Relaxed surfaces of SnNi8 (I4/mmm)

Miller indices refer to the conventional cell with roughly a = 7.5 Å, c = 3.6 Å. A slab's termination, or an adsorbate's site, needn't be the most stable one. Unless it was free, the lattice is the bulk crystal's, which may come from another functional.

A (301) slab (40 Ni and 5 Sn atoms, net moment 15 μB), relaxed in PBEsol:
45
Lattice="7.5369 0 0 3.7685 6.5529 0 0 0 22.5944" pbc="T T F"
Sn 3.768 3.646 6.883
Ni 7.537 1.496 7.213
Ni 5.098 5.855 7.211
Ni 9.976 5.855 7.211
Ni 2.492 1.413 7.271
Ni 5.045 1.413 7.271
Ni 6.334 3.643 7.276
Ni 8.74 3.643 7.276
Ni 7.537 5.841 7.282
Ni 1.322 2.214 9.215
Ni 6.215 2.214 9.215
Ni 7.537 4.42 9.214
Ni 2.568 0.013 9.264
Ni 4.969 0.013 9.264
Ni 3.768 2.189 9.256
Ni 2.494 4.318 9.256
Ni 5.043 4.318 9.256
Sn 3.768 6.547 9.266
Ni 6.218 5.135 11.242
Ni 8.855 5.135 11.242
Ni 3.768 0.786 11.253
Ni 2.573 2.924 11.297
Ni 4.963 2.924 11.297
Sn 7.537 2.924 11.297
Ni 3.768 5.061 11.341
Ni 1.318 0.712 11.353
Ni 6.218 0.712 11.353
Ni 2.494 1.529 13.339
Ni 5.043 1.529 13.339
Ni 3.768 3.658 13.338
Ni 4.969 5.834 13.33
Ni 10.105 5.834 13.33
Sn 7.537 5.853 13.329
Ni 7.537 1.427 13.381
Ni 6.215 3.634 13.38
Ni 8.859 3.634 13.38
Ni 7.537 0.006 15.313
Ni 6.334 2.205 15.318
Ni 8.74 2.205 15.318
Ni 5.045 4.434 15.323
Ni 10.028 4.434 15.323
Ni 7.537 4.352 15.382
Ni 6.207 6.545 15.383
Ni 8.866 6.545 15.383
Sn 3.768 2.202 15.711

A (110) slab (16 Ni and 2 Sn atoms, net moment 6.3 μB), relaxed in PBEsol with the first 6 atoms held:
18
Lattice="3.5739 0 0 1.7869 5.3294 0 0 0 23.1221" pbc="T T F"
Sn 0 0 10.653
Ni 1.787 1.853 10.653
Ni 3.574 3.476 10.653
Ni 1.787 0 12.506
Ni 3.574 1.817 12.469
Ni 1.787 3.513 12.469
Ni 0 0 7.2
Ni 1.787 1.775 7.196
Ni 3.574 3.554 7.196
Ni 1.787 0 8.772
Ni 3.574 1.813 8.809
Ni 1.787 3.516 8.809
Ni 1.787 1.77 14.149
Ni 3.574 3.559 14.149
Ni 0 0 14.15
Ni 3.574 1.835 15.81
Ni 1.787 3.494 15.81
Sn 1.787 0 16.196

A (211) slab (40 Ni and 5 Sn atoms, net moment 15.3 μB), relaxed in PBEsol:
45
Lattice="5.621 0 0 -1.7042 7.3646 0 0 0 25.7602" pbc="T T F"
Ni 1.677 1.733 7.347
Ni 1.053 4.146 7.372
Ni 0.541 6.557 7.362
Sn 3.754 7.342 7.632
Ni -0.584 2.524 7.975
Ni -1.122 4.88 8.061
Ni 3.327 0.77 8.772
Ni 2.784 3.282 8.757
Ni 2.234 5.672 8.817
Ni 1.171 1.542 9.634
Ni 0.59 4.066 9.649
Ni -0.021 6.474 9.653
Ni 3.912 4.852 10.391
Ni 3.363 7.199 10.416
Sn 4.481 2.336 10.454
Ni 2.158 3.091 11.244
Ni 1.632 5.611 11.211
Ni 2.762 0.623 11.264
Ni -0.554 6.393 12.029
Ni 0.588 1.419 12.094
Ni 0.056 3.914 12.09
Ni 2.788 7.192 12.801
Sn 3.349 4.677 12.88
Ni 3.91 2.163 12.959
Ni 2.192 0.571 13.667
Ni 1.63 2.961 13.731
Ni 1.02 5.441 13.67
Ni 0.018 1.366 14.496
Ni -0.556 3.744 14.549
Ni -1.081 6.263 14.516
Ni 3.334 2.155 15.345
Sn 2.216 7.019 15.306
Ni 2.786 4.503 15.369
Ni 1.61 0.448 16.126
Ni 1.097 2.88 16.108
Ni 0.487 5.289 16.111
Ni 4.463 3.682 16.943
Ni 5.075 1.22 16.988
Ni 3.914 6.072 17.004
Ni 2.198 4.474 17.699
Ni 1.66 6.83 17.785
Sn 2.943 2.012 18.128
Ni 1.103 0.257 18.414
Ni 0.536 2.798 18.398
Ni 0.023 5.209 18.388

A (411) slab (56 Ni and 7 Sn atoms, net moment 21.4 μB), relaxed in PBEsol with the first 21 atoms held:
63
Lattice="7.5592 0 0 1.2228 8.2512 0 0 0 25.1525" pbc="T T F"
Ni 1.223 6.006 10.867
Ni 3.771 6.004 10.913
Ni 6.234 5.961 10.876
Ni 7.476 3.806 11.432
Sn 2.49 3.847 11.468
Ni 5.064 3.889 11.503
Ni 1.209 1.69 12.022
Ni 3.757 1.688 12.069
Ni 6.305 1.734 12.059
Ni 1.236 7.928 12.54
Ni 3.699 7.884 12.503
Ni 6.247 7.929 12.494
Ni 4.941 5.729 13.06
Ni 2.529 5.812 13.13
Sn 7.515 5.771 13.095
Ni 6.234 3.614 13.65
Ni 1.223 3.612 13.696
Ni 3.771 3.657 13.687
Ni 2.49 1.602 14.121
Ni 7.501 1.557 14.131
Ni 5.038 1.6 14.168
Ni 2.499 4.14 7.326
Ni 5.032 4.134 7.327
Ni 7.529 4.141 7.309
Ni 3.727 2.105 7.709
Ni 6.293 2.151 7.685
Ni 1.27 2.153 7.771
Sn 1.212 8.165 7.913
Ni 6.19 8.201 8.238
Ni 2.562 0.002 8.295
Ni 2.509 6.121 8.76
Ni 7.492 6.109 8.756
Ni 4.998 6.155 8.754
Ni 1.2 4.064 9.293
Ni 3.765 4.114 9.289
Ni 6.298 4.1 9.33
Ni 2.452 1.848 9.844
Sn 5.033 1.91 9.868
Ni 7.599 1.908 9.88
Ni 2.472 8.046 10.391
Ni 4.967 8.004 10.405
Ni 7.548 8.006 10.397
Ni 2.406 7.699 14.694
Sn 4.974 7.708 14.71
Ni 7.553 7.755 14.732
Ni 3.705 5.523 15.243
Ni 6.234 5.524 15.283
Ni 1.241 5.558 15.287
Ni 2.487 3.48 15.744
Ni 7.492 3.475 15.748
Ni 5.002 3.456 15.76
Ni 6.242 1.337 16.326
Ni 3.838 1.424 16.41
Sn 1.263 1.354 16.629
Ni 1.164 7.441 16.805
Ni 3.749 7.446 16.896
Ni 6.273 7.507 16.876
Ni 2.492 5.48 17.305
Ni 4.974 5.456 17.314
Ni 7.481 5.474 17.299
Ni 3.656 3.456 17.772
Ni 1.229 3.57 17.819
Sn 6.214 3.287 18.113
